Relaxed crystal structures

MgZnO2 (F-43m), relaxed in r2SCAN+rVV10:
{"group": "F-43m", "cell": {"a": 9.086}, "sites": [["Zn", "16e", 0.126, 0.126, 0.126], ["Mg", "16e", 0.624, 0.624, 0.624], ["O", "4a", 0, 0, 0], ["O", "4b", 0.5, 0.5, 0.5], ["O", "24g", -0.0019, 0.25, 0.25]]}

ZnSe2O4 (P21/c), relaxed in r2SCAN+rVV10:
{"group": "P2_1/c", "cell": {"a": 6.402, "b": 5.119, "c": 6.013, "beta": 108.34}, "sites": [["Zn", "2a", 0, 0, 0], ["Se", "4e", 0.3266, 0.5036, 0.0741], ["O", "4e", 0.2823, 0.8277, 0.0255], ["O", "4e", 0.1258, 0.3546, 0.8522]]}

ZnSe2O4 (C2), relaxed in r2SCAN+rVV10:
{"group": "C2", "cell": {"a": 5.697, "b": 7.685, "c": 6.132, "beta": 118.75}, "sites": [["Zn", "2a", 0, 0, 0], ["Se", "4c", 0.2448, 0.3247, 0.3251], ["O", "4c", 0.1781, 0.11, 0.3267], ["O", "4c", 0.2866, 0.3317, 0.0689]]}

Zn2(Se2O4)(SeO3) (Cm), relaxed in r2SCAN+rVV10:
{"group": "Cm", "cell": {"a": 10.311, "b": 8.146, "c": 4.996, "beta": 109.7}, "sites": [["Zn", "4b", 0, 0.2155, 0], ["Se", "2a", 0.0819, 0, 0.5603], ["Se", "2a", 0.1378, 0.5, 0.4514], ["Se", "2a", 0.8606, 0.5, 0.2409], ["O", "2a", 0.0136, 0, 0.1898], ["O", "4b", 0.9947, 0.1642, 0.6228], ["O", "4b", 0.1533, 0.3365, 0.2586], ["O", "4b", 0.8458, 0.3398, 1.0178]]}

Zn2Se4O9 (C2), relaxed in r2SCAN+rVV10:
{"group": "C2", "cell": {"a": 7.597, "b": 10.708, "c": 5.613, "beta": 117.77}, "sites": [["Zn", "2b", 0, 0.062, 0.5], ["Zn", "2a", 0, 0.9005, 0], ["Se", "4c", 0.3848, 0.1171, 0.1257], ["Se", "4c", 0.6573, 0.8336, 0.3675], ["O", "4c", 0.1765, 0.0359, 0.9124], ["O", "4c", 0.3176, 0.2673, 0.0452], ["O", "4c", 0.8557, 0.9155, 0.5886], ["O", "4c", 0.7009, 0.6878, 0.4845], ["O", "2b", 0.5, 0.8958, 0.5]]}

ZnS2O4 (C2/c), relaxed in r2SCAN+rVV10:
{"group": "C2/c", "cell": {"a": 6.736, "b": 10.418, "c": 5.696, "beta": 116.06}, "sites": [["Zn", "4e", 0, 0.9202, 0.25], ["S", "8f", 0.3773, 0.138, 0.3474], ["O", "8f", 0.1873, 0.0544, 0.1509], ["O", "8f", 0.3102, 0.2771, 0.2925]]}

Zn2Se4O9 (P2), relaxed in r2SCAN+rVV10:
{"group": "P2", "cell": {"a": 6.014, "b": 6.673, "c": 6.507, "beta": 112.48}, "sites": [["Zn", "1a", 0, 0, 0], ["Zn", "1c", 0.5, 0.4753, 0], ["Se", "2e", 0.2627, 0.3194, 0.3269], ["Se", "2e", 0.7274, 0.8283, 0.3017], ["O", "2e", 0.1258, 0.096, 0.3185], ["O", "2e", 0.297, 0.2852, 0.0802], ["O", "2e", 0.5822, 0.6098, 0.2848], ["O", "2e", 0.7819, 0.8124, 0.0679], ["O", "1b", 0, 0.7202, 0.5]]}

Zn2(Se2O4)(SeO3) (P1), relaxed in r2SCAN+rVV10:
{"group": "P1", "cell": {"a": 6.139, "b": 6.334, "c": 4.886, "alpha": 92.37, "beta": 77.93, "gamma": 83.37}, "sites": [["Zn", "1a", 0, 0.2155, 0], ["Zn", "1a", -0.2095, 0.7844, 0.092], ["Se", "1a", 0.236, 0.8861, 0.3727], ["Se", "1a", 0.4202, 0.2318, 0.245], ["Se", "1a", 0.7697, 0.4745, 0.5748], ["O", "1a", 0.0908, 0.9118, 0.1066], ["O", "1a", 0.9728, 0.2793, 0.6203], ["O", "1a", 0.8437, 0.7054, 0.6883], ["O", "1a", 0.3265, 0.2543, -0.0534], ["O", "1a", 0.4689, 0.7189, 0.2351], ["O", "1a", 0.878, 0.4945, 0.2212], ["O", "1a", 0.6865, 1.0986, 0.1377]]}

Zn2Se4O9 (C2), relaxed in r2SCAN+rVV10:
{"group": "C2", "cell": {"a": 5.93, "b": 15.303, "c": 6.159, "beta": 131.39}, "sites": [["Zn", "2a", 0, 0.045, 0], ["Zn", "2b", 0, 0.968, 0.5], ["Se", "4c", 0.3839, 0.157, 0.62], ["Se", "4c", 0.6224, 0.8559, 0.8364], ["O", "4c", 0.2138, 0.0601, 0.4484], ["O", "4c", 0.2934, 0.1317, 0.0517], ["O", "4c", 0.7645, 0.9494, 0.0283], ["O", "4c", 0.7226, 0.8809, 0.4719], ["O", "2a", 0, 0.2988, 0]]}

Zn2Se4O9 (P-1), relaxed in r2SCAN+rVV10:
{"group": "P-1", "cell": {"a": 9.088, "b": 8.227, "c": 6.121, "alpha": 106.32, "beta": 100.94, "gamma": 73.42}, "sites": [["Zn", "2i", 0.9803, 0.0784, 0.7732], ["Zn", "2i", 0.4867, 0.0774, 0.2765], ["Se", "2i", 0.1321, 0.304, 0.2825], ["Se", "2i", 0.2366, 0.3064, 0.919], ["Se", "2i", 0.3798, 0.7032, 0.1859], ["Se", "2i", 0.2482, 0.7042, 0.6312], ["O", "2i", 0.0856, 0.1125, 0.1362], ["O", "2i", 0.3635, 0.1112, 0.9354], ["O", "2i", 0.0786, 0.2639, 0.7444], ["O", "2i", 0.3061, 0.2512, 0.431], ["O", "2i", 0.4076, 0.8913, 0.3684], ["O", "2i", 0.1383, 0.8928, 0.5659], ["O", "2i", 0.4088, 0.7534, 0.7844], ["O", "2i", 0.1987, 0.7542, 0.0586], ["O", "2i", 0.3337, 0.5905, 0.3687]]}

Zn3Se6O13 (C2/c), relaxed in r2SCAN:
{"group": "C2/c", "cell": {"a": 16.811, "b": 15.728, "c": 5.029, "beta": 100.73}, "sites": [["Zn", "4e", 0, 0.7896, 0.25], ["Zn", "8f", 0.8355, 0.2871, 0.9172], ["Se", "8f", 0.7574, 0.398, 0.3826], ["Se", "8f", 0.9143, 0.3983, 0.4514], ["Se", "8f", 0.0955, 0.1066, 0.2716], ["O", "8f", 0.7554, 0.3046, 0.2113], ["O", "8f", 0.9139, 0.3044, 0.6197], ["O", "8f", 0.9127, 0.377, 0.124], ["O", "8f", 0.7579, 0.3744, 0.7085], ["O", "8f", 0.0785, 0.1976, 0.4339], ["O", "8f", 0.9137, 0.1315, 0.554], ["O", "4e", 0, 0.0531, 0.25]]}

Zn2Se4O9 (P-1), relaxed in r2SCAN:
{"group": "P-1", "cell": {"a": 5.969, "b": 8.455, "c": 9.543, "alpha": 98.92, "beta": 102.85, "gamma": 70.42}, "sites": [["Zn", "2i", 0.5981, 0.0705, 0.3826], ["Zn", "2i", 0.0877, 0.0775, 0.8811], ["Se", "2i", 0.0785, 0.2908, 0.2111], ["Se", "2i", 0.4244, 0.2854, 0.0895], ["Se", "2i", 0.4579, 0.7114, 0.2735], ["Se", "2i", 0.0555, 0.7056, 0.4421], ["O", "2i", 0.0651, 0.1079, 0.1123], ["O", "2i", 0.5855, 0.0946, 0.1533], ["O", "2i", 0.27, 0.2504, 0.9239], ["O", "2i", 0.2598, 0.239, 0.37], ["O", "2i", 0.4222, 0.8911, 0.3853], ["O", "2i", 0.9159, 0.8802, 0.3514], ["O", "2i", 0.2125, 0.7643, 0.5956], ["O", "2i", 0.2525, 0.7595, 0.1249], ["O", "2i", 0.3056, 0.5988, 0.3474]]}
